Relaxed structures: P4/mmm TaRu(101) on Cmcm SrSn(010)

5 cells of TaRu(101) on 3 of SrSn(010), with [10-1] along [001]; the film is strained by +0.0% and −1.0% in the plane and +0.6% along its normal. The learned potential PET-MAD placed the film on the substrate, for up to three pairs of terminations. DFT then relaxed up to 6 Å on each side of the interface, with the rest of the substrate held and the rest of the film rigid, and the same atoms of each slab alone.

The interface (30 Ru, 12 Sn, 12 Sr and 30 Ta atoms), relaxed in r2SCAN+rVV10:
84
Lattice="4.4996 0 0 0 15.2123 0 0 0 36" pbc="T T F"
Sr 1.127 2.539 6.536
Sr 1.127 7.61 6.536
Sr 1.127 12.681 6.536
Sn 3.374 0.001 7.047
Sn 3.374 5.072 7.047
Sn 3.374 10.143 7.047
Sn 1.126 0.001 9.004
Sn 1.126 5.072 9.004
Sn 1.126 10.143 9.004
Sr 3.374 2.537 9.711
Sr 3.374 7.607 9.711
Sr 3.374 12.678 9.711
Sr 1.117 4.964 12.443
Sr 1.117 10.247 12.443
Sr 1.118 0.003 12.47
Sn 3.363 7.606 13.026
Sn 3.365 2.534 13.214
Sn 3.365 12.68 13.211
Sn 1.114 7.609 14.921
Sn 1.116 2.679 15.329
Sn 1.116 12.531 15.32
Sr 3.364 -0.001 15.546
Sr 3.364 5.172 15.526
Sr 3.365 10.043 15.526
Ta 1.111 7.597 17.94
Ta 1.112 1.498 18.047
Ta 1.112 13.694 18.044
Ta 1.111 4.523 18.088
Ta 1.111 10.67 18.09
Ru 3.364 3.023 18.339
Ru 3.364 12.17 18.34
Ru 3.361 6.074 18.358
Ru 3.361 9.12 18.357
Ru 3.362 15.203 18.42
Ta 3.363 1.518 20.438
Ru 1.106 3.035 20.423
Ta 3.361 4.554 20.409
Ru 1.106 6.081 20.417
Ta 3.361 7.596 20.399
Ru 1.106 9.112 20.417
Ta 3.361 10.639 20.409
Ru 1.106 12.158 20.423
Ta 3.363 13.675 20.437
Ru 1.109 15.202 20.462
Ru 3.38 3.04 22.591
Ru 3.378 6.078 22.579
Ru 3.378 9.114 22.579
Ru 3.38 12.152 22.591
Ru 3.379 15.202 22.602
Ta 1.162 1.517 22.768
Ta 1.159 4.564 22.755
Ta 1.157 7.597 22.753
Ta 1.159 10.63 22.755
Ta 1.162 13.678 22.768
Ta 3.886 1.51 24.998
Ru 1.636 3.031 24.998
Ta 3.886 4.553 24.998
Ru 1.636 6.074 24.998
Ta 3.886 7.595 24.998
Ru 1.636 9.116 24.998
Ta 3.886 10.637 24.998
Ru 1.636 12.159 24.998
Ta 3.886 13.68 24.998
Ru 1.636 15.201 24.998
Ta 1.687 1.511 27.279
Ru 3.943 3.034 27.277
Ta 1.687 4.553 27.279
Ru 3.943 6.076 27.277
Ta 1.687 7.596 27.279
Ru 3.943 9.118 27.277
Ta 1.687 10.638 27.279
Ru 3.943 12.161 27.277
Ta 1.687 13.681 27.279
Ru 3.943 15.203 27.277
Ru 1.695 3.033 29.331
Ru 1.695 6.075 29.331
Ru 1.695 9.118 29.331
Ru 1.695 12.161 29.331
Ru 1.695 15.203 29.331
Ta 3.936 1.512 29.558
Ta 3.936 4.554 29.558
Ta 3.936 7.596 29.558
Ta 3.936 10.639 29.558
Ta 3.936 13.681 29.558

The strained slab of P4/mmm TaRu(101) alone (30 Ru and 30 Ta atoms), relaxed in r2SCAN+rVV10:
60
Lattice="4.4996 0 0 0 15.2123 0 0 0 25.6" pbc="T T F"
Ta 0.662 1.513 7.054
Ta 0.662 4.555 7.054
Ta 0.662 7.598 7.054
Ta 0.662 10.64 7.054
Ta 0.662 13.683 7.054
Ru 2.916 3.034 7.282
Ru 2.916 6.077 7.282
Ru 2.916 9.119 7.282
Ru 2.916 12.161 7.282
Ru 2.916 15.204 7.282
Ta 2.906 1.513 9.346
Ru 0.649 3.034 9.334
Ta 2.906 4.555 9.346
Ru 0.649 6.076 9.334
Ta 2.906 7.598 9.346
Ru 0.649 9.119 9.334
Ta 2.906 10.64 9.346
Ru 0.649 12.161 9.334
Ta 2.906 13.683 9.346
Ru 0.649 15.204 9.334
Ru 2.925 3.034 11.508
Ru 2.925 6.077 11.508
Ru 2.925 9.119 11.508
Ru 2.925 12.162 11.508
Ru 2.925 15.204 11.508
Ta 0.707 1.513 11.702
Ta 0.707 4.555 11.702
Ta 0.707 7.598 11.702
Ta 0.707 10.64 11.702
Ta 0.707 13.682 11.702
Ta 3.451 1.513 13.927
Ru 1.201 3.034 13.927
Ta 3.451 4.555 13.927
Ru 1.201 6.077 13.927
Ta 3.451 7.598 13.927
Ru 1.201 9.119 13.927
Ta 3.451 10.64 13.927
Ru 1.201 12.162 13.927
Ta 3.451 13.683 13.927
Ru 1.201 15.204 13.927
Ta 1.252 1.514 16.209
Ru 3.508 3.037 16.206
Ta 1.252 4.556 16.209
Ru 3.508 6.079 16.206
Ta 1.252 7.599 16.209
Ru 3.508 9.121 16.206
Ta 1.252 10.641 16.209
Ru 3.508 12.164 16.206
Ta 1.252 13.684 16.209
Ru 3.508 15.206 16.206
Ru 1.26 3.036 18.261
Ru 1.26 6.078 18.261
Ru 1.26 9.121 18.261
Ru 1.26 12.163 18.261
Ru 1.26 15.206 18.261
Ta 3.501 1.514 18.488
Ta 3.501 4.557 18.488
Ta 3.501 7.599 18.488
Ta 3.501 10.642 18.488
Ta 3.501 13.684 18.488
